Relaxed surfaces of TaPbNi4 (F-43m)

Miller indices refer to the conventional cell with roughly a = 6.8 Å. A slab's termination, or an adsorbate's site, needn't be the most stable one. Unless it was free, the lattice is the bulk crystal's, which may come from another functional.

A (100) slab (24 Ni, 6 Pb and 6 Ta atoms), relaxed in RPBE with the first 14 atoms held:
36
Lattice="6.9691 0 0 0 6.9691 0 0 0 25.3536" pbc="T T F"
Ta 3.485 0 10.935
Ta 0 3.485 10.935
Ni 0.881 0.881 11.815
Ni 2.604 2.604 11.815
Ni 4.365 4.365 11.815
Ni 6.089 6.089 11.815
Pb 5.227 1.742 12.677
Pb 1.742 5.227 12.677
Ni 2.604 0.881 13.539
Ni 0.881 2.604 13.539
Ni 6.089 4.365 13.539
Ni 4.365 6.089 13.539
Ta 0 0 14.419
Ta 3.485 3.485 14.419
Ta 0 0 8.19
Pb 2.179 2.176 8.257
Pb 4.79 4.793 8.257
Ni 4.5 0.634 8.51
Ni 6.336 2.47 8.508
Ni 0.633 4.499 8.508
Ni 2.469 6.335 8.51
Ni 4.375 2.601 10.081
Ni 2.594 4.368 10.081
Ni 6.077 0.894 10.254
Ni 0.892 6.075 10.254
Ni 6.077 2.591 15.099
Ni 0.892 4.378 15.099
Ni 4.375 0.884 15.272
Ni 2.594 6.085 15.272
Ni 6.336 1.015 16.845
Ni 4.5 2.85 16.844
Ni 2.469 4.119 16.844
Ni 0.633 5.954 16.845
Pb 2.179 1.308 17.096
Pb 4.79 5.661 17.096
Ta 0 3.485 17.164

A (100) slab with H added as an adsorbate (1 H, 24 Ni, 6 Pb and 6 Ta atoms), relaxed in RPBE with the first 25 atoms held:
37
Lattice="6.9691 0 0 0 6.9691 0 0 0 25.3536" pbc="T T F"
Ta 0 0 6.94
Pb 2.179 2.176 7.007
Pb 4.79 4.793 7.007
Ni 4.5 0.634 7.26
Ni 6.336 2.47 7.258
Ni 0.633 4.499 7.258
Ni 2.469 6.335 7.26
Ni 4.375 2.601 8.831
Ni 2.594 4.369 8.831
Ni 6.077 0.894 9.004
Ni 0.892 6.075 9.004
Ta 3.485 0 9.685
Ta 0 3.485 9.685
Ni 0.881 0.881 10.565
Ni 2.604 2.604 10.565
Ni 4.365 4.365 10.565
Ni 6.089 6.089 10.565
Pb 5.227 1.742 11.427
Pb 1.742 5.227 11.427
Ni 2.604 0.881 12.289
Ni 0.881 2.604 12.289
Ni 6.089 4.365 12.289
Ni 4.365 6.089 12.289
Ta 0 0 13.169
Ta 3.485 3.485 13.169
Ni 6.078 2.592 13.845
Ni 0.9 4.384 13.83
Ni 4.381 0.881 13.998
Ni 2.601 6.084 14.023
Ni 6.319 1.023 15.639
Ni 4.509 2.838 15.628
Ni 2.472 4.13 15.585
Ni 0.647 5.96 15.58
Pb 2.168 1.328 15.757
Pb 4.814 5.641 15.778
Ta 0.005 3.484 15.911
H 5.683 2.196 16.805

A (100) slab with H added as an adsorbate (1 H, 24 Ni, 6 Pb and 6 Ta atoms), relaxed in RPBE with the first 25 atoms held:
37
Lattice="6.9691 0 0 0 6.9691 0 0 0 25.3536" pbc="T T F"
Ta 0 0 6.94
Pb 2.179 2.176 7.007
Pb 4.79 4.793 7.007
Ni 4.5 0.634 7.26
Ni 6.336 2.47 7.258
Ni 0.633 4.499 7.258
Ni 2.469 6.335 7.26
Ni 4.375 2.601 8.831
Ni 2.594 4.369 8.831
Ni 6.077 0.894 9.004
Ni 0.892 6.075 9.004
Ta 3.485 0 9.685
Ta 0 3.485 9.685
Ni 0.881 0.881 10.565
Ni 2.604 2.604 10.565
Ni 4.365 4.365 10.565
Ni 6.089 6.089 10.565
Pb 5.227 1.742 11.427
Pb 1.742 5.227 11.427
Ni 2.604 0.881 12.289
Ni 0.881 2.604 12.289
Ni 6.089 4.365 12.289
Ni 4.365 6.089 12.289
Ta 0 0 13.169
Ta 3.485 3.485 13.169
Ni 6.07 2.612 13.847
Ni 0.87 4.382 13.85
Ni 4.392 0.873 14.023
Ni 2.605 6.067 14.021
Ni 6.365 1.015 15.566
Ni 4.496 2.812 15.58
Ni 2.469 4.088 15.565
Ni 0.67 5.96 15.581
Pb 4.862 5.587 15.685
Pb 2.213 1.273 15.874
Ta 0.051 3.433 16.058
H 6.533 3.971 17.722
